Relaxed structures from a DFT study of these cases:
- bulk polar (Pca21) Hf0.5Zr0.5O2; ordered alloy, stress-free
- bulk rock-salt TaN; stress-free
- a shorted capacitor of polar (Pca21) Hf0.5Zr0.5O2 (001) between Ta-ended TaN(111) electrodes; 8 cation planes thick, ordered alloy, rock-salt TaN strained to fit the film, abrupt single-domain model

They can include metastable forms, forms that only their symmetry keeps from distorting, and reference structures, such as a clean host or a free molecule. Many lattices were held, and may come from another functional. Learned potentials proposed many of the starting structures, and made any amorphous part.

A periodic stack of film and electrode (24 Hf, 30 N, 96 O, 40 Ta and 24 Zr atoms), relaxed in r2SCAN+rVV10 with its third lattice vector free:
214
Lattice="5.2453 0 0 0.0046 15.1053 0 1.8097 1.2728 31.0691" pbc="T T T"
Hf 5.146 4.92 0.01
Hf 5.251 9.963 0.058
O 3.574 0.857 0.671
O 0.926 1.488 0.729
O 0.879 6.558 0.671
O 3.485 10.883 0.698
O 0.867 11.622 0.731
O 3.457 5.843 0.765
O 1.471 3.917 1.112
O 4.164 8.473 1.113
O 1.511 8.967 1.107
O 4.18 13.567 1.084
O 4.151 3.486 1.188
O 1.541 14.001 1.21
Hf 0.299 2.539 2.49
Zr 2.893 4.862 2.517
Hf 0.284 7.556 2.479
Zr 2.919 9.945 2.477
Hf 0.298 12.633 2.487
Zr 2.941 14.968 2.492
O 4.708 0.834 3.178
O 2.078 1.576 3.153
O 4.68 5.863 3.178
O 2.036 6.59 3.157
O 4.691 10.911 3.161
O 2.048 11.641 3.164
O 3.992 3.494 3.732
O 1.333 3.905 3.717
O 3.985 8.538 3.691
O 1.333 8.943 3.691
O 3.994 13.575 3.698
O 1.357 13.994 3.734
Zr 2.584 2.521 5.032
Hf 5.198 4.871 5.019
Zr 2.576 7.565 5.007
Hf 5.203 9.907 4.997
Zr 2.578 12.599 5.023
Hf 5.213 14.94 5.018
O 3.427 5.832 5.645
O 3.435 10.863 5.64
O 3.431 0.79 5.651
O 0.802 1.55 5.679
O 0.803 6.587 5.678
O 0.804 11.619 5.675
O 1.501 3.914 6.25
O 4.148 8.527 6.243
O 1.502 8.95 6.242
O 4.15 13.558 6.25
O 4.146 3.493 6.26
O 1.503 13.981 6.261
Hf 5.543 2.543 7.536
Zr 2.916 4.888 7.543
Hf 5.545 7.586 7.531
Zr 2.922 9.916 7.538
Hf 5.545 12.608 7.537
Zr 2.925 14.944 7.547
O 4.702 0.818 8.186
O 2.078 1.586 8.153
O 4.703 5.86 8.18
O 2.071 6.626 8.164
O 4.701 10.885 8.184
O 2.078 11.657 8.152
O 4.003 3.503 8.777
O 1.357 3.922 8.775
O 4.004 8.531 8.782
O 1.357 8.961 8.786
O 4.006 13.563 8.783
O 1.362 13.989 8.784
Hf 5.207 4.879 10.046
Zr 2.588 2.527 10.054
Zr 2.576 7.581 10.069
Hf 5.19 9.903 10.065
Zr 2.576 12.591 10.069
Hf 5.207 14.93 10.054
O 3.426 0.783 10.672
O 0.796 1.563 10.681
O 3.423 5.828 10.664
O 0.798 6.604 10.706
O 3.406 10.842 10.664
O 0.775 11.645 10.673
O 4.15 3.496 11.296
O 1.506 3.918 11.287
O 4.127 8.521 11.325
O 1.487 8.962 11.323
O 4.14 13.555 11.308
O 1.49 13.989 11.312
Hf 5.557 2.541 12.544
Zr 2.925 4.892 12.563
Hf 5.551 7.599 12.585
Zr 2.916 9.922 12.616
Hf 5.54 12.595 12.576
Zr 2.938 14.926 12.578
O 2.106 1.596 13.145
O 4.739 10.827 13.147
O 2.105 11.708 13.114
O 4.728 0.809 13.199
O 4.726 5.84 13.183
O 2.088 6.631 13.191
O 4.031 3.498 13.816
O 1.378 3.912 13.804
O 4.017 13.546 13.838
O 1.377 14 13.846
O 4.018 8.497 13.869
O 1.359 8.963 13.868
Zr 2.627 2.495 15.029
Hf 5.217 4.888 15.044
Zr 2.567 7.557 15.126
Hf 5.133 9.888 15.112
Zr 2.518 12.608 15.101
Hf 5.197 14.929 15.084
O 3.316 10.797 15.484
O 3.442 0.778 15.649
O 5.959 11.672 15.559
O 6.111 1.536 15.692
O 3.457 5.828 15.669
O 6.028 6.605 15.708
O 1.524 3.916 16.324
O 4.185 3.505 16.393
O 1.39 8.966 16.406
O 4.069 13.532 16.359
O 4.015 8.484 16.487
O 1.387 14.045 16.452
Hf 5.683 2.559 17.514
Zr 2.954 4.771 17.588
Hf 5.589 7.646 17.638
Zr 2.784 9.996 17.574
Hf 5.465 12.591 17.554
Zr 3.012 14.798 17.679
O 4.707 10.707 17.859
O 2.137 11.951 17.879
O 4.367 1.181 18.132
O 1.862 6.363 18.11
O 1.793 1.237 18.494
O 4.524 6.087 18.598
Ta 4.642 10.623 19.894
Ta 2.001 12.065 19.943
Ta 4.362 1.557 20.099
Ta 1.767 3.034 20.056
Ta 1.874 6.075 20.125
Ta 4.362 4.596 20.187
Ta 4.353 7.538 20.283
Ta 1.882 9.087 20.258
Ta 4.414 13.566 20.272
Ta 1.743 15.155 20.255
N 5.285 9.123 21.345
N 5.441 12.018 21.318
N 5.27 3.029 21.364
N 5.424 6.056 21.374
N 5.23 15.177 21.428
N 2.637 10.633 21.538
N 2.57 13.644 21.549
N 2.606 1.555 21.563
N 2.568 4.506 21.552
N 2.554 7.553 21.636
Ta 3.588 6.04 22.732
Ta 5.949 13.566 22.746
Ta 5.964 1.56 22.797
Ta 5.927 4.515 22.782
Ta 5.959 7.591 22.781
Ta 3.634 9.108 22.774
Ta 5.958 10.601 22.779
Ta 3.644 12.118 22.763
Ta 3.6 15.137 22.811
Ta 3.647 3.027 22.852
N 1.757 6.058 23.908
N 1.765 9.091 23.924
N 1.77 12.104 23.937
N 1.746 15.115 23.944
N 1.765 3.066 23.951
N 4.219 7.567 24.209
N 4.212 10.605 24.238
N 4.224 1.5 24.318
N 4.224 4.581 24.265
N 4.214 13.626 24.259
Ta 2.344 1.597 25.378
Ta 5.265 3.053 25.439
Ta 2.374 4.592 25.395
Ta 5.294 6.091 25.398
Ta 2.379 7.581 25.37
Ta 5.278 9.079 25.388
Ta 2.371 10.593 25.403
Ta 5.269 12.125 25.432
Ta 2.345 13.563 25.389
Ta 5.357 15.094 25.389
N 3.377 3.06 26.817
N 3.372 6.073 26.812
N 3.401 9.084 26.787
N 3.356 12.123 26.835
O 3.396 15.075 26.788
N 5.963 1.5 26.892
N 6.005 4.601 26.914
N 5.988 7.553 26.887
N 5.93 10.617 26.889
N 5.95 13.613 26.918
Ta 2.496 1.519 28.216
Ta 5.162 3.097 28.238
Ta 2.51 4.533 28.24
Ta 5.084 6.1 28.232
Ta 2.523 7.606 28.197
Ta 5.126 9.06 28.191
Ta 2.448 10.575 28.228
Ta 5.063 12.091 28.245
Ta 2.443 13.593 28.295
Ta 5.1 15.137 28.282
O 3.26 6.066 29.545
O 6.082 7.541 29.507
O 5.891 10.536 29.512
O 5.922 13.591 29.537
N 3.295 15.141 29.548
O 6.004 4.736 29.611
Zr 4.36 13.854 31.032
Zr 4.426 3.72 31.063
Zr 4.4 8.789 31.05
Hf 1.871 16.24 31.054
